Relaxed structures: I4/mmm WSi2(110) on Ibam SiS2(010)

5 cells of WSi2(110) on 3 of SiS2(010), with [001] along [101]; the film is strained by +4.1% and +0.7% in the plane and −0.3% along its normal. The learned potential PET-MAD placed the film on the substrate, for up to three pairs of terminations. DFT then relaxed up to 6 Å on each side of the interface, with the rest of the substrate held and the rest of the film rigid, and the same atoms of each slab alone.

The interface (48 S, 84 Si and 30 W atoms), relaxed in r2SCAN+rVV10:
162
Lattice="5.5245 5.5796 0 -11.0491 5.5796 0 0 0 44.8" pbc="T T F"
S -2.764 1.646 7.221
S -5.527 3.941 7.225
S -0.003 3.941 7.225
S -8.289 7.226 7.221
S -2.764 7.226 7.221
S -5.527 9.521 7.225
Si -4.146 2.792 8.375
Si -1.384 2.793 8.375
Si 1.379 2.792 8.375
Si -6.908 8.373 8.375
Si -4.146 8.371 8.375
Si -1.384 8.373 8.375
S -0.002 1.631 9.511
S -2.765 3.947 9.517
S 2.759 3.947 9.517
S -5.527 7.211 9.511
S -0.002 7.211 9.511
S -2.765 9.527 9.517
S -5.524 4.412 12.085
S 0 4.412 12.085
S -8.287 6.747 12.085
S -2.762 6.747 12.085
S 2.762 6.747 12.085
S -5.525 9.992 12.085
Si -9.668 5.58 13.214
Si -6.906 5.58 13.214
Si -4.143 5.58 13.214
Si -1.381 5.58 13.214
Si 1.381 5.58 13.214
Si 4.143 5.58 13.214
S 0 1.167 14.342
S -8.287 4.412 14.342
S -2.762 4.412 14.342
S 2.762 4.412 14.342
S -5.525 6.747 14.342
S 0 6.747 14.342
S -2.762 1.622 16.832
S -5.524 3.957 16.832
S 0 3.957 16.832
S -8.287 7.202 16.832
S -2.762 7.202 16.832
S -5.525 9.537 16.832
Si -4.143 2.79 17.96
Si -1.381 2.79 17.96
Si 1.381 2.79 17.96
Si -6.906 8.369 17.96
Si -4.143 8.369 17.96
Si -1.381 8.369 17.96
S 0 1.623 19.089
S -2.762 3.957 19.089
S 2.762 3.957 19.089
S -5.524 7.202 19.089
S 0 7.202 19.089
S -2.762 9.537 19.089
S -2.566 6.59 21.435
S -5.413 10.291 21.395
S 2.568 6.633 21.505
S -0.153 4.135 21.767
S -5.749 4.57 21.999
S -8.232 6.815 22.323
Si 4.1 5.58 22.536
Si -4.239 5.903 22.574
Si 1.372 5.296 22.683
Si -1.45 5.462 22.858
Si -9.697 5.486 22.971
S -5.259 7.447 23.538
S 2.914 4.174 23.615
Si -6.823 5.704 23.597
S -0.239 1.12 23.937
S -2.984 9.562 23.897
S -3.135 4.63 23.958
S 0.123 6.49 23.984
Si -6.587 5.537 26.012
Si -4.841 7.351 26.127
Si -3.252 2.148 26.334
W -3.946 4.701 26.343
W -0.726 1.362 26.403
Si 1.11 3.323 26.368
Si -1.436 3.924 26.397
Si 2.872 5.139 26.369
W 0.317 5.907 26.414
Si -9.214 6.238 26.411
Si -2.209 6.722 26.375
W -7.439 8.17 26.424
Si -0.439 8.537 26.361
W -2.981 9.244 26.401
Si -5.52 9.936 26.4
Si -3.16 5.675 28.542
Si 0.171 2.329 28.588
W -2.391 3.061 28.617
Si -4.976 3.842 28.553
W 1.987 4.215 28.636
Si -7.572 4.575 28.552
Si -0.571 4.955 28.602
W -10.154 5.317 28.624
Si 3.858 6.053 28.594
W -5.724 6.416 28.559
Si 1.266 6.807 28.575
Si -8.282 7.184 28.577
W -1.302 7.553 28.616
Si -3.892 8.282 28.559
Si -6.48 9.016 28.575
W -4.066 4.755 30.838
Si -6.63 5.508 30.822
Si -9.228 6.233 30.849
Si -2.225 6.623 30.842
Si -4.815 7.343 30.822
W -7.382 8.101 30.843
Si -0.39 8.476 30.844
W -2.963 9.216 30.84
W -0.753 1.407 30.858
Si -3.325 2.156 30.851
Si 1.09 3.276 30.854
Si -1.496 4.004 30.852
Si 2.92 5.126 30.858
W 0.347 5.877 30.856
Si -5.532 9.964 30.851
Si 0.16 2.326 33.099
W -2.412 3.081 33.099
Si -4.978 3.835 33.1
W 2.008 4.197 33.099
Si -7.575 4.558 33.099
Si -0.559 4.951 33.1
W -10.146 5.313 33.099
Si -3.155 5.674 33.099
Si 3.861 6.067 33.1
W -5.726 6.429 33.099
Si 1.265 6.79 33.099
Si -8.293 7.183 33.1
W -1.307 7.545 33.099
Si -3.873 8.299 33.1
Si -6.47 9.022 33.099
W -0.753 1.409 35.297
W -4.067 4.757 35.297
W 0.352 5.873 35.297
W -7.382 8.104 35.297
W -2.962 9.22 35.297
Si -3.326 2.156 35.364
Si 1.094 3.272 35.364
Si -1.493 4.008 35.363
Si 2.927 5.124 35.363
Si -6.641 5.504 35.364
Si -9.227 6.24 35.363
Si -2.221 6.62 35.364
Si -4.808 7.356 35.363
Si -0.388 8.471 35.363
Si -5.536 9.968 35.364
W -2.405 3.081 37.476
W 2.014 4.197 37.476
W -10.139 5.313 37.476
W -5.72 6.429 37.476
W -1.3 7.545 37.476
Si 0.144 2.305 37.611
Si -4.959 3.857 37.616
Si -7.59 4.537 37.611
Si -0.54 4.974 37.616
Si -3.171 5.653 37.611
Si 3.88 6.089 37.616
Si 1.249 6.769 37.611
Si -8.274 7.205 37.616
Si -3.854 8.321 37.616
Si -6.486 9.001 37.611

The strained slab of I4/mmm WSi2(110) alone (60 Si and 30 W atoms), relaxed in r2SCAN+rVV10:
90
Lattice="5.5245 5.5796 0 -11.0491 5.5796 0 0 0 25.6" pbc="T T F"
Si -3.266 2.177 7.128
Si 1.153 3.293 7.128
Si -1.53 3.98 7.128
Si 2.889 5.096 7.128
Si -6.581 5.525 7.128
Si -9.265 6.212 7.128
Si -2.161 6.641 7.128
Si -4.845 7.328 7.128
Si -0.426 8.444 7.128
Si -5.476 9.989 7.128
W -0.741 1.405 7.274
W -4.056 4.752 7.274
W 0.364 5.868 7.274
W -7.37 8.1 7.274
W -2.951 9.216 7.274
Si 0.172 2.327 9.39
W -2.399 3.078 9.436
Si -4.97 3.83 9.39
W 2.021 4.194 9.436
Si -7.563 4.559 9.39
Si -0.55 4.946 9.39
W -10.133 5.31 9.436
Si -3.143 5.674 9.39
Si 3.87 6.062 9.39
W -5.714 6.426 9.436
Si 1.277 6.79 9.39
Si -8.284 7.178 9.39
W -1.294 7.542 9.436
Si -3.865 8.293 9.39
Si -6.458 9.022 9.39
W -0.742 1.404 11.668
Si -3.317 2.15 11.661
Si 1.103 3.266 11.661
Si -1.482 4.005 11.662
W -4.057 4.752 11.668
Si 2.937 5.121 11.662
Si -6.632 5.498 11.661
W 0.362 5.868 11.668
Si -9.216 6.237 11.662
Si -2.212 6.614 11.661
Si -4.797 7.353 11.662
W -7.372 8.099 11.668
Si -0.377 8.469 11.662
W -2.952 9.215 11.668
Si -5.527 9.962 11.661
Si 0.17 2.322 13.919
W -2.402 3.077 13.918
Si -4.968 3.831 13.92
W 2.018 4.193 13.918
Si -7.564 4.554 13.919
Si -0.548 4.947 13.92
W -10.136 5.309 13.918
Si -3.145 5.67 13.919
Si 3.871 6.063 13.92
W -5.716 6.425 13.918
Si 1.275 6.786 13.919
Si -8.283 7.179 13.92
W -1.297 7.541 13.918
Si -3.863 8.295 13.92
Si -6.46 9.018 13.919
W -0.743 1.405 16.117
W -4.057 4.753 16.117
W 0.362 5.869 16.117
W -7.372 8.1 16.117
W -2.952 9.216 16.117
Si -3.316 2.152 16.184
Si 1.104 3.268 16.184
Si -1.483 4.004 16.183
Si 2.937 5.12 16.183
Si -6.63 5.5 16.184
Si -9.217 6.236 16.183
Si -2.211 6.616 16.184
Si -4.797 7.351 16.183
Si -0.378 8.467 16.183
Si -5.525 9.964 16.184
W -2.395 3.077 18.296
W 2.025 4.193 18.296
W -10.129 5.309 18.296
W -5.71 6.425 18.296
W -1.29 7.541 18.296
Si 0.154 2.301 18.43
Si -4.949 3.853 18.436
Si -7.58 4.533 18.43
Si -0.529 4.969 18.436
Si -3.16 5.649 18.43
Si 3.89 6.085 18.436
Si 1.259 6.765 18.43
Si -8.264 7.201 18.436
Si -3.844 8.317 18.436
Si -6.475 8.997 18.43
